Crystal record: Y2Au2Te (P-6m2)

This crystal was built from Y2Cu2Te (P-6m2; itself a constructed crystal) by replacing Cu by Au.

How was it computed?
The geometry is from PBEsol (our DFT code, 420 eV cutoff) under symmetry constraints. Single-point runs followed with r2SCAN+SOC (VASP). Values from the hybrid HSE06 (our DFT code) and the machine-learned potential MACE-MPA-0 follow a separate relaxation.

Computing times, on virtual CPUs of a shared AMD EPYC server
Method | k-points | One run
PBEsol (our DFT code) | 10×10×5 | 33 s on 1 CPU
r2SCAN+SOC (VASP) | 10×10×5 | not given
MN15-L (VASP) | 10×10×5 | not given
r2SCAN (our DFT code) | 10×10×5 | 34 s on 1 CPU
HSE06 (our DFT code) | 8×8×4 | 37 s on 4 CPUs
HSEsol (our DFT code) | 8×8×4 | 50 s on 4 CPUs
MACE-MPA-0 | n/a | under 1 s on 1 CPU
One run is the wall time to compute the 5-atom cell from scratch, at fixed geometry with those k-points, plus any analysis of its bands, orbitals and charges, which differs between methods.

HSE06 tends to make a metal's bands too wide and its moments too large, so a GGA is often nearer to measurement. The density of states is a broadened average over interpolated bands, and can be 20% or more from the value at the Fermi level itself.

Where are the atoms?
The crystal is hexagonal (P-6m2). Its primitive cell in fractional coordinates:
a, b, c = 4.561, 4.561, 7.135 Å; α, β, γ = 90°, 90°, 120°
Au 0.3333 0.6667 0
Au 0.6667 0.3333 0
Y 0 0 0.2308
Y 0 0 0.7692
Te 0.3333 0.6667 0.5

What does the calculation predict?
Property | Method and value
Formation energy (eV/atom) | PBEsol gives −0.939, HSE06 gives −1.031, MACE-MPA-0 gives −0.977
Volume per atom (Å³) | PBEsol gives 25.71, HSE06 gives 26.72, MACE-MPA-0 gives 27.01
Bulk modulus (GPa) | PBEsol gives 76, HSE06 gives 69, MACE-MPA-0 gives 69
Density of states at E_F (states/eV per atom) | PBEsol gives 0.97, HSE06 gives 0.67, r2SCAN+SOC gives 0.83
Shear modulus (GPa) | PBEsol gives 13, HSE06 gives 12, MACE-MPA-0 gives 20
Debye temperature from elasticity (K) | PBEsol gives 137, HSE06 gives 133, MACE-MPA-0 gives 170
Highest phonon at Γ (cm⁻¹) | PBEsol gives 174, HSE06 gives 170, MACE-MPA-0 gives 161

It has no band gap in PBEsol. It has none in HSE06 or HSEsol either.

What is known of its stability?
At 0 K, PBEsol finds no imaginary vibration at the zone centre.